Relaxed structures: R-3m Bi2Se3(0001) on C2/m As2Te3(001)

4 cells of Bi2Se3(0001) on 2 of As2Te3(001), with [1-210] along [010]; the film is strained by +2.0% and −3.0% in the plane and +0.7% along its normal. The learned potential PET-MAD placed the film on the substrate, for up to three pairs of terminations. DFT then relaxed up to 6 Å on each side of the interface, with the rest of the substrate held and the rest of the film rigid, and the same atoms of each slab alone.

The interface (24 As, 24 Bi, 36 Se and 36 Te atoms), relaxed in r2SCAN+rVV10:
120
Lattice="4.0217 0 0 0 14.6534 0 0 0 71.68" pbc="T T F"
As 2.025 6.978 7.022
As 0.015 14.304 7.022
Te 0.003 2.103 7.869
Te 2.014 9.429 7.869
Te 0.014 5.908 8.459
Te 2.025 13.234 8.459
As 2.007 1.299 9.838
As 4.018 8.626 9.838
Te 2.012 3.805 10.935
Te 0.001 11.132 10.935
Te 4.02 0.297 11.591
Te 2.009 7.623 11.591
As 0 2.824 12.687
As 2.011 10.151 12.687
Te 0 5.442 14.147
Te 2.011 12.769 14.147
Te 2.011 1.92 14.618
Te 0 9.246 14.618
As 2.011 4.353 15.645
As 0 11.679 15.645
As 0 0.545 16.898
As 2.011 7.871 16.898
Te 0 2.978 17.925
Te 2.011 10.305 17.925
Te 0 6.782 18.396
Te 2.011 14.108 18.396
As 2.011 2.074 19.856
As 0 9.4 19.856
Te 2.011 4.606 20.941
Te 0 11.932 20.941
Te 0 1.101 21.591
Te 2.011 8.428 21.591
As 0 3.634 22.677
As 2.011 10.96 22.677
Te 0 6.252 24.136
Te 2.011 13.579 24.136
Te 2.011 2.729 24.608
Te 0 10.056 24.608
As 2.011 5.162 25.634
As 0 12.489 25.634
As 0 1.354 26.888
As 2.011 8.681 26.888
Te 0 3.788 27.915
Te 2.011 11.114 27.915
Te 2.011 0.265 28.386
Te 0 7.591 28.386
As 2.011 2.883 29.846
As 0 10.21 29.846
Te 0.003 12.726 30.921
Te 2.006 5.377 31.02
Te 4.021 1.888 31.556
Te 2.01 9.214 31.574
As 4.018 4.34 32.743
As 2.012 11.715 32.65
Te 2.014 14.457 33.787
Te 4.013 7.028 34.127
Te 0.004 10.985 34.609
Te 2.005 3.476 34.675
As 0.004 13.494 35.319
As 2.002 5.924 35.569
Se 1.972 0.985 38.084
Se 3.988 4.666 38.077
Se 1.972 8.37 38.09
Se 3.977 11.969 38.203
Bi 3.984 7.074 39.641
Bi 1.975 3.401 39.655
Bi 1.969 10.709 39.748
Bi 3.982 14.407 39.681
Se 3.985 2.158 41.609
Se 1.972 5.8 41.592
Se 3.98 9.438 41.644
Se 1.971 13.14 41.638
Bi 1.972 0.842 43.567
Bi 3.983 4.506 43.567
Bi 1.972 8.169 43.567
Bi 3.983 11.832 43.567
Se 1.971 3.261 45.139
Se 3.982 6.924 45.139
Se 1.971 10.588 45.139
Se 3.982 14.251 45.139
Se 3.987 2.12 47.907
Se 1.976 5.784 47.907
Se 3.987 9.447 47.907
Se 1.976 13.11 47.907
Bi 1.978 0.875 49.476
Bi 3.989 4.538 49.476
Bi 1.978 8.201 49.476
Bi 3.989 11.865 49.476
Se 1.974 3.301 51.422
Se 3.985 6.964 51.422
Se 1.974 10.627 51.422
Se 3.985 14.291 51.422
Bi 3.983 2.063 53.371
Bi 1.972 5.727 53.371
Bi 3.983 9.39 53.371
Bi 1.972 13.054 53.371
Se 1.971 0.819 54.942
Se 3.982 4.482 54.942
Se 1.971 8.146 54.942
Se 3.982 11.809 54.942
Se 1.976 3.341 57.711
Se 3.987 7.005 57.711
Se 1.976 10.668 57.711
Se 3.987 14.331 57.711
Bi 3.989 2.096 59.279
Bi 1.978 5.759 59.279
Bi 3.989 9.423 59.279
Bi 1.978 13.086 59.279
Se 1.978 0.819 61.203
Se 3.989 4.482 61.203
Se 1.978 8.146 61.203
Se 3.989 11.809 61.203
Bi 1.976 3.209 63.149
Bi 3.987 6.872 63.149
Bi 1.976 10.536 63.149
Bi 3.987 14.199 63.149
Se 3.987 1.958 64.701
Se 1.976 5.621 64.701
Se 3.987 9.285 64.701
Se 1.976 12.948 64.701

The strained slab of R-3m Bi2Se3(0001) alone (24 Bi and 36 Se atoms), relaxed in r2SCAN+rVV10:
60
Lattice="4.0217 0 0 0 14.6534 0 0 0 40.32" pbc="T T F"
Se 1.97 1.016 6.88
Se 3.983 4.675 6.882
Se 1.971 8.341 6.882
Se 3.981 12.004 6.882
Bi 1.972 3.425 8.434
Bi 3.982 7.089 8.431
Bi 1.969 10.752 8.433
Bi 3.981 14.417 8.431
Se 3.984 2.153 10.381
Se 1.974 5.815 10.379
Se 3.982 9.477 10.379
Se 1.972 13.144 10.38
Bi 1.972 0.873 12.307
Bi 3.983 4.536 12.307
Bi 1.972 8.199 12.307
Bi 3.983 11.863 12.307
Se 1.971 3.291 13.878
Se 3.982 6.955 13.878
Se 1.971 10.618 13.878
Se 3.982 14.281 13.878
Se 3.987 2.15 16.647
Se 1.976 5.814 16.647
Se 3.987 9.477 16.647
Se 1.976 13.141 16.647
Bi 1.978 0.905 18.215
Bi 3.989 4.568 18.215
Bi 1.978 8.232 18.215
Bi 3.989 11.895 18.215
Se 1.974 3.331 20.161
Se 3.985 6.994 20.161
Se 1.974 10.658 20.161
Se 3.985 14.321 20.161
Bi 3.983 2.094 22.111
Bi 1.972 5.757 22.111
Bi 3.983 9.42 22.111
Bi 1.972 13.084 22.111
Se 1.971 0.849 23.682
Se 3.982 4.512 23.682
Se 1.971 8.176 23.682
Se 3.982 11.839 23.682
Se 1.976 3.372 26.45
Se 3.987 7.035 26.45
Se 1.976 10.698 26.45
Se 3.987 14.362 26.45
Bi 3.989 2.126 28.019
Bi 1.978 5.789 28.019
Bi 3.989 9.453 28.019
Bi 1.978 13.116 28.019
Se 1.978 0.849 29.943
Se 3.989 4.513 29.943
Se 1.978 8.176 29.943
Se 3.989 11.839 29.943
Bi 1.976 3.239 31.889
Bi 3.987 6.902 31.889
Bi 1.976 10.566 31.889
Bi 3.987 14.229 31.889
Se 3.987 1.988 33.44
Se 1.976 5.652 33.44
Se 3.987 9.315 33.44
Se 1.976 12.978 33.44
